Relaxed structures: F-43m CuI(110) on Pnma SnSe(100)

5 cells of CuI(110) on 7 of SnSe(100), with [001] along [011]; the film is strained by +4.1% and +0.6% in the plane and −2.2% along its normal. The learned potential PET-MAD placed the film on the substrate, for up to three pairs of terminations. DFT then relaxed up to 6 Å on each side of the interface, with the rest of the substrate held and the rest of the film rigid, and the same atoms of each slab alone.

The interface (45 Cu, 45 I, 56 Se and 56 Sn atoms), relaxed in r2SCAN+rVV10:
202
Lattice="4.1122 4.6081 0 -16.4488 13.8242 0 0 0 53.76" pbc="T T F"
Sn -1.044 4.126 6.845
Sn 3.068 4.126 6.845
Sn -9.269 8.734 6.845
Sn -5.156 8.734 6.845
Sn -1.044 8.734 6.845
Sn -13.381 13.342 6.845
Sn -9.269 13.342 6.845
Se 1.012 2.27 7.15
Se -7.212 6.878 7.15
Se -3.1 6.878 7.15
Se 1.012 6.878 7.15
Se -11.324 11.486 7.15
Se -7.212 11.486 7.15
Se -11.324 16.095 7.15
Se -5.158 4.576 9.547
Se -1.046 4.575 9.547
Se 3.067 4.575 9.547
Se -9.27 9.184 9.547
Se -5.158 9.184 9.547
Se -13.382 13.792 9.547
Se -9.27 13.792 9.547
Sn 1.01 1.81 9.849
Sn -7.215 6.418 9.849
Sn -3.103 6.418 9.849
Sn 1.01 6.418 9.849
Sn -11.327 11.026 9.849
Sn -7.215 11.026 9.849
Sn -11.327 15.634 9.849
Sn -1.028 2.869 12.609
Sn -5.14 7.477 12.609
Sn -1.028 7.477 12.609
Sn -13.365 12.085 12.609
Sn -9.252 12.085 12.609
Sn -5.14 12.085 12.609
Sn -13.365 16.693 12.609
Se -3.084 4.697 12.944
Se 1.028 4.697 12.944
Se -7.196 9.305 12.944
Se -3.084 9.305 12.944
Se -15.421 13.913 12.944
Se -11.309 13.913 12.944
Se -7.196 13.913 12.944
Se -1.028 2.393 15.333
Se -5.14 7.001 15.333
Se -1.028 7.001 15.333
Se -13.365 11.609 15.333
Se -9.252 11.609 15.333
Se -5.14 11.609 15.333
Se -13.365 16.217 15.333
Sn -3.084 5.173 15.669
Sn 1.028 5.173 15.669
Sn -11.309 9.781 15.669
Sn -7.196 9.781 15.669
Sn -3.084 9.781 15.669
Sn -15.421 14.389 15.669
Sn -11.309 14.389 15.669
Sn -1.028 4.043 18.352
Sn 3.084 4.043 18.352
Sn -9.252 8.651 18.352
Sn -5.14 8.651 18.352
Sn -1.028 8.651 18.352
Sn -13.365 13.259 18.352
Sn -9.252 13.259 18.352
Se 1.028 2.215 18.687
Se -7.196 6.824 18.687
Se -3.084 6.824 18.687
Se 1.028 6.824 18.687
Se -11.309 11.432 18.687
Se -7.196 11.432 18.687
Se -11.309 16.04 18.687
Se -5.14 4.519 21.076
Se -1.028 4.519 21.076
Se 3.084 4.519 21.076
Se -9.252 9.128 21.076
Se -5.14 9.128 21.076
Se -13.365 13.736 21.076
Se -9.252 13.736 21.076
Sn 1.028 1.739 21.412
Sn -7.196 6.347 21.412
Sn -3.084 6.347 21.412
Sn 1.028 6.347 21.412
Sn -11.309 10.956 21.412
Sn -7.196 10.956 21.412
Sn -11.309 15.563 21.412
Sn -13.325 12.044 24.134
Sn -5.135 12.062 24.078
Sn -13.347 16.659 24.118
Sn -1.043 2.746 24.219
Sn -5.157 7.405 24.183
Sn -1.041 7.415 24.196
Sn -9.235 12.061 24.189
Se -15.392 13.904 24.332
Se -3.083 9.24 24.421
Se -7.174 13.906 24.421
Se 0.994 4.613 24.486
Se -7.191 9.262 24.495
Se -11.29 13.895 24.506
Se -3.117 4.601 24.63
Se -13.329 11.593 26.837
Se -5.155 11.599 26.764
Se -13.308 16.251 26.835
Se -1.031 2.265 26.887
Se -5.185 6.965 26.904
Se -9.23 11.624 26.905
Se -1.082 6.757 26.993
Sn -15.345 14.302 27.029
Sn -11.268 9.727 27.126
Sn -3.166 9.72 27.118
Sn 1.118 4.904 27.209
Sn -7.201 9.762 27.191
Sn -11.262 14.381 27.2
Sn -3.23 5.111 27.293
Cu -0.302 7.995 28.844
I 1.447 6.769 30.404
I -1.762 9.511 30.444
I -5.275 12.294 30.406
I -11.895 17.617 30.353
I -8.676 14.944 30.484
Cu 2.202 4.452 31.046
Cu -4.137 10.165 31.148
Cu -7.353 13.13 31.735
Cu -10.746 15.844 31.805
I -2.107 5.777 32.333
I -5.463 8.412 32.446
Cu -8.044 8.509 32.441
I -8.799 11.092 32.447
Cu -14.754 13.916 32.405
I 0.991 2.764 32.465
Cu -1.606 3.28 32.511
Cu -4.638 5.861 32.519
Cu -11.367 11.136 32.465
I -12.162 13.779 32.465
Cu -11.042 15.162 34.346
Cu 2.088 4.094 34.41
Cu -7.667 12.397 34.365
I 1.49 6.621 34.542
Cu -1.128 6.84 34.46
I -1.758 9.39 34.54
Cu -4.353 9.614 34.467
I -5.071 12.13 34.565
I -8.426 14.877 34.615
I -11.733 17.654 34.586
I 1.114 2.955 36.584
Cu -1.495 3.197 36.585
I -2.176 5.72 36.584
Cu -4.785 5.962 36.585
I -5.466 8.485 36.584
Cu -8.075 8.727 36.585
I -8.755 11.25 36.584
Cu -11.364 11.492 36.585
I -12.045 14.015 36.584
Cu -14.654 14.257 36.585
Cu 2.206 4.119 38.656
I 1.525 6.642 38.654
Cu -1.084 6.884 38.656
I -1.765 9.407 38.654
Cu -4.374 9.649 38.656
I -5.054 12.171 38.654
Cu -7.664 12.413 38.656
I -8.344 14.936 38.654
Cu -10.953 15.178 38.656
I -11.634 17.701 38.654
I 1.114 2.955 40.724
Cu -1.495 3.197 40.726
I -2.176 5.72 40.724
Cu -4.785 5.962 40.726
I -5.466 8.485 40.724
Cu -8.075 8.727 40.726
I -8.755 11.25 40.724
Cu -11.364 11.492 40.726
I -12.045 14.015 40.724
Cu -14.654 14.257 40.726
I 1.464 6.569 42.707
I -1.825 9.334 42.707
I -5.115 12.099 42.707
I -8.405 14.864 42.707
I -11.695 17.629 42.707
Cu 2.149 4.09 42.982
Cu -1.141 6.854 42.982
Cu -4.43 9.619 42.982
Cu -7.72 12.384 42.982
Cu -11.01 15.149 42.982
I 1.078 2.669 44.826
I -2.211 5.434 44.826
I -5.501 8.199 44.826
I -8.791 10.964 44.826
I -12.081 13.729 44.826
Cu -1.485 2.744 44.925
Cu -4.774 5.509 44.925
Cu -8.064 8.274 44.925
Cu -11.354 11.039 44.925
Cu -14.644 13.803 44.925
Cu 2.361 4.765 45.651
Cu -0.929 7.53 45.651
Cu -4.218 10.295 45.651
Cu -7.508 13.06 45.651
Cu -10.798 15.825 45.651
I 1.176 6.653 46.898
I -2.114 9.418 46.898
I -5.403 12.183 46.898
I -8.693 14.947 46.898
I -11.983 17.712 46.898

The strained slab of F-43m CuI(110) alone (45 Cu and 45 I atoms), relaxed in r2SCAN+rVV10:
90
Lattice="4.1122 4.6081 0 -16.4488 13.8242 0 0 0 30.24" pbc="T T F"
I 1.182 6.662 6.875
I -2.107 9.426 6.874
I -5.397 12.191 6.875
I -8.688 14.956 6.874
I -11.978 17.722 6.874
Cu 2.365 4.772 8.119
Cu -0.925 7.535 8.117
Cu -4.215 10.299 8.116
Cu -7.504 13.065 8.118
Cu -10.796 15.829 8.116
I 1.073 2.685 8.949
Cu -1.493 2.757 8.855
I -2.217 5.45 8.95
Cu -4.783 5.521 8.855
I -5.507 8.214 8.949
Cu -8.072 8.285 8.855
Cu -11.363 11.05 8.854
I -12.087 13.744 8.95
Cu -14.652 13.812 8.856
I -8.797 10.979 8.95
Cu 2.146 4.097 10.798
Cu -1.143 6.862 10.798
Cu -4.433 9.627 10.798
Cu -7.722 12.392 10.798
Cu -11.012 15.157 10.798
I 1.462 6.581 11.07
I -1.828 9.346 11.07
I -5.118 12.111 11.07
I -8.407 14.875 11.07
I -11.698 17.64 11.07
I 1.111 2.968 13.052
Cu -1.498 3.209 13.053
I -2.179 5.732 13.052
Cu -4.788 5.974 13.053
I -5.469 8.497 13.052
Cu -8.078 8.739 13.053
I -8.758 11.262 13.052
Cu -11.367 11.504 13.053
I -12.048 14.027 13.052
Cu -14.657 14.269 13.053
Cu 2.203 4.131 15.123
I 1.522 6.654 15.122
Cu -1.087 6.896 15.123
I -1.768 9.419 15.122
Cu -4.377 9.661 15.123
I -5.057 12.184 15.122
Cu -7.667 12.426 15.123
I -8.347 14.949 15.122
Cu -10.956 15.191 15.123
I -11.637 17.713 15.122
I 1.111 2.968 17.192
Cu -1.498 3.209 17.194
I -2.179 5.732 17.192
Cu -4.788 5.974 17.194
I -5.469 8.497 17.192
Cu -8.078 8.739 17.194
I -8.758 11.262 17.192
Cu -11.367 11.504 17.194
I -12.048 14.027 17.192
Cu -14.657 14.269 17.194
I 1.461 6.582 19.175
I -1.828 9.347 19.175
I -5.118 12.111 19.175
I -8.408 14.876 19.175
I -11.698 17.641 19.175
Cu 2.146 4.102 19.45
Cu -1.144 6.867 19.45
Cu -4.433 9.632 19.45
Cu -7.723 12.396 19.45
Cu -11.013 15.161 19.45
I 1.075 2.682 21.293
I -2.214 5.447 21.293
I -5.504 8.211 21.293
I -8.794 10.976 21.293
I -12.084 13.741 21.293
Cu -1.488 2.756 21.393
Cu -4.777 5.521 21.393
Cu -8.067 8.286 21.393
Cu -11.357 11.051 21.393
Cu -14.647 13.816 21.393
Cu 2.358 4.778 22.119
Cu -0.932 7.542 22.119
Cu -4.221 10.307 22.119
Cu -7.511 13.072 22.119
Cu -10.801 15.837 22.119
I 1.173 6.665 23.366
I -2.116 9.43 23.366
I -5.406 12.195 23.366
I -8.696 14.96 23.366
I -11.986 17.725 23.366
